Relaxed crystal structures

Ag2MgO2 (P-3m1), relaxed in r2SCAN:
{"group": "P-3m1", "cell": {"a": 3.062, "c": 8.392}, "sites": [["Mg", "1a", 0, 0, 0], ["O", "2d", "1/3", "2/3", 0.1244], ["Ag", "2d", "1/3", "2/3", 0.3683]]}

Ag2MgO2 (R-3m), relaxed in r2SCAN:
{"group": "R-3m", "cell": {"a": 3.084, "c": 22.136}, "sites": [["Mg", "3a", 0, 0, 0], ["O", "6c", 0, 0, 0.3831], ["Ag", "6c", 0, 0, 0.2146]]}

Ag2Mg2O3 (R-3m), relaxed in r2SCAN:
{"group": "R-3m", "cell": {"a": 3.045, "c": 29.593}, "sites": [["O", "3a", 0, 0, 0], ["Ag", "6c", 0, 0, 0.1304], ["Mg", "6c", 0, 0, 0.2922], ["O", "6c", 0, 0, 0.4114]]}

Mg2Ga2O3 (R-3m), relaxed in r2SCAN:
{"group": "R-3m", "cell": {"a": 2.974, "c": 34.909}, "sites": [["O", "3a", 0, 0, 0], ["Ga", "6c", 0, 0, 0.1108], ["Mg", "6c", 0, 0, 0.2985], ["O", "6c", 0, 0, 0.4018]]}

Mg4Au2O3 (P-3m1), relaxed in r2SCAN:
{"group": "P-3m1", "cell": {"a": 3, "c": 13.983}, "sites": [["O", "1a", 0, 0, 0], ["Mg", "2d", "1/3", "2/3", 0.0866], ["O", "2d", "2/3", "1/3", 0.173], ["Mg", "2c", 0, 0, 0.2612], ["Au", "2d", "1/3", "2/3", 0.4115]]}

Mg4Hg2O3 (P-3m1), relaxed in r2SCAN:
{"group": "P-3m1", "cell": {"a": 3.084, "c": 14.281}, "sites": [["O", "1a", 0, 0, 0], ["Mg", "2d", "1/3", "2/3", 0.084], ["O", "2d", "2/3", "1/3", 0.1676], ["Mg", "2c", 0, 0, 0.2531], ["Hg", "2d", "1/3", "2/3", 0.4102]]}

MgNb3O6 (P6322), relaxed in r2SCAN:
{"group": "P6_322", "cell": {"a": 5.075, "c": 10.567}, "sites": [["Mg", "2c", "1/3", "2/3", 0.25], ["Nb", "6g", 0.326, 0, 0], ["O", "12i", 0.6508, -0.0126, 0.1187]]}

Mg7Nb18O36 (P-3m1), relaxed in r2SCAN:
{"group": "P-3m1", "cell": {"a": 8.82, "c": 10.5}, "sites": [["Mg", "1a", 0, 0, 0], ["Mg", "6h", 0.335, 0, 0.5], ["Nb", "6i", 0.1101, 0.8899, 0.2515], ["Nb", "6i", 0.4431, 0.5569, 0.2459], ["Nb", "6i", 0.7758, 0.2242, 0.2445], ["O", "6i", 0.2204, 0.7796, 0.1385], ["O", "6i", 0.5544, 0.4456, 0.1356], ["O", "6i", 0.8943, 0.1057, 0.1317], ["O", "6i", 0.2177, 0.7823, 0.3791], ["O", "6i", 0.55, 0.45, 0.3765], ["O", "6i", 0.8826, 0.1174, 0.3782]]}

Mg7Nb18O36 (Pm), relaxed in r2SCAN:
{"group": "Pm", "cell": {"a": 5.071, "b": 8.813, "c": 15.913, "beta": 96.26}, "sites": [["Mg", "1a", 0.33, 0, 0.99], ["Mg", "1a", 0.0976, 0, 0.3248], ["Mg", "2c", 0.0993, 0.3343, 0.3229], ["Mg", "1b", 0.714, 0.5, 0.6598], ["Mg", "2c", 0.7134, 0.1675, 0.6587], ["Nb", "1a", 0.3996, 0, 0.1677], ["Nb", "2c", 0.3958, 0.3326, 0.1584], ["Nb", "1b", 0.8887, 0.5, 0.1507], ["Nb", "2c", 0.8849, 0.1674, 0.1531], ["Nb", "1a", 0.7989, 0, 0.4864], ["Nb", "2c", 0.7989, 0.3334, 0.4862], ["Nb", "1b", 0.3024, 0.5, 0.4964], ["Nb", "2c", 0.3023, 0.1668, 0.4964], ["Nb", "1a", 0.6249, 0, 0.8272], ["Nb", "2c", 0.6184, 0.3306, 0.8312], ["Nb", "1b", 0.1289, 0.5, 0.8243], ["Nb", "2c", 0.1186, 0.1694, 0.8205], ["O", "1a", 0.6785, 0, 0.0797], ["O", "2c", 0.6928, 0.3307, 0.0804], ["O", "1b", 0.2063, 0.5, 0.0837], ["O", "2c", 0.2108, 0.1556, 0.0824], ["O", "1a", 0.7717, 0, 0.2377], ["O", "2c", 0.7666, 0.3341, 0.2353], ["O", "1b", 0.2346, 0.5, 0.2422], ["O", "2c", 0.2335, 0.1685, 0.2445], ["O", "1a", 0.4249, 0, 0.4135], ["O", "2c", 0.4246, 0.3334, 0.4135], ["O", "1b", 0.96, 0.5, 0.4046], ["O", "2c", 0.9595, 0.1669, 0.4049], ["O", "1a", 0.5189, 0, 0.578], ["O", "2c", 0.5189, 0.3335, 0.5779], ["O", "1b", -0.0223, 0.5, 0.5691], ["O", "2c", -0.022, 0.1669, 0.5691], ["O", "1a", 0.9077, 0, 0.7374], ["O", "2c", 0.9025, 0.3347, 0.7392], ["O", "1b", 0.4448, 0.5, 0.7479], ["O", "2c", 0.4421, 0.1673, 0.7464], ["O", "1a", 0.9965, 0, 0.9007], ["O", "2c", 0.9841, 0.3321, 0.8977], ["O", "1b", 0.4767, 0.5, 0.9023], ["O", "2c", 0.4677, 0.1576, 0.9047]]}

MgNb3O6 (P-62m), relaxed in r2SCAN:
{"group": "P-62m", "cell": {"a": 5.072, "c": 5.4}, "sites": [["Mg", "1a", 0, 0, 0], ["Nb", "3g", 0.3491, 0, 0.5], ["O", "6i", 0.6871, 0, 0.2683]]}

Mg7Nb18O36 (Pm), relaxed in PBEsol:
{"group": "Pm", "cell": {"a": 5.039, "b": 8.783, "c": 15.912, "beta": 90.39}, "sites": [["Mg", "1a", 0, 0, 0.004], ["Mg", "1a", 0.9845, 0, 0.3342], ["Mg", "2c", 0.9829, 0.3344, 0.3335], ["Mg", "1b", 0.4942, 0.5, 0.6719], ["Mg", "2c", 0.4924, 0.1676, 0.6705], ["Nb", "1a", 0.3323, 0, 0.173], ["Nb", "2c", 0.3254, 0.3322, 0.1698], ["Nb", "1b", 0.8226, 0.5, 0.1637], ["Nb", "2c", 0.8182, 0.1691, 0.1678], ["Nb", "1a", 0.6322, 0, 0.4954], ["Nb", "2c", 0.632, 0.3334, 0.4955], ["Nb", "1b", 0.1328, 0.5, 0.5056], ["Nb", "2c", 0.1328, 0.1667, 0.5053], ["Nb", "1a", 0.646, 0, 0.8408], ["Nb", "2c", 0.6502, 0.3326, 0.8449], ["Nb", "1b", 0.1436, 0.5, 0.8379], ["Nb", "2c", 0.1464, 0.1681, 0.8341], ["O", "1a", 0.6667, 0, 0.0912], ["O", "2c", 0.6499, 0.3313, 0.0939], ["O", "1b", 0.161, 0.5, 0.0962], ["O", "2c", 0.1538, 0.1576, 0.093], ["O", "1a", 0.6739, 0, 0.2488], ["O", "2c", 0.6695, 0.3353, 0.2477], ["O", "1b", 0.1417, 0.5, 0.2531], ["O", "2c", 0.1447, 0.1671, 0.2543], ["O", "1a", 0.2822, 0, 0.4233], ["O", "2c", 0.2816, 0.3335, 0.4234], ["O", "1b", 0.8178, 0.5, 0.4154], ["O", "2c", 0.8179, 0.1669, 0.4151], ["O", "1a", 0.3231, 0, 0.5848], ["O", "2c", 0.3229, 0.3332, 0.5851], ["O", "1b", 0.7836, 0.5, 0.578], ["O", "2c", 0.7839, 0.1666, 0.5778], ["O", "1a", 0.3283, 0, 0.753], ["O", "2c", 0.3345, 0.3345, 0.7546], ["O", "1b", 0.7971, 0.5, 0.7619], ["O", "2c", 0.7962, 0.1678, 0.7605], ["O", "1a", 0.3001, 0, 0.9134], ["O", "2c", 0.3087, 0.3308, 0.9108], ["O", "1b", 0.8224, 0.5, 0.9154], ["O", "2c", 0.8289, 0.1583, 0.9176]]}
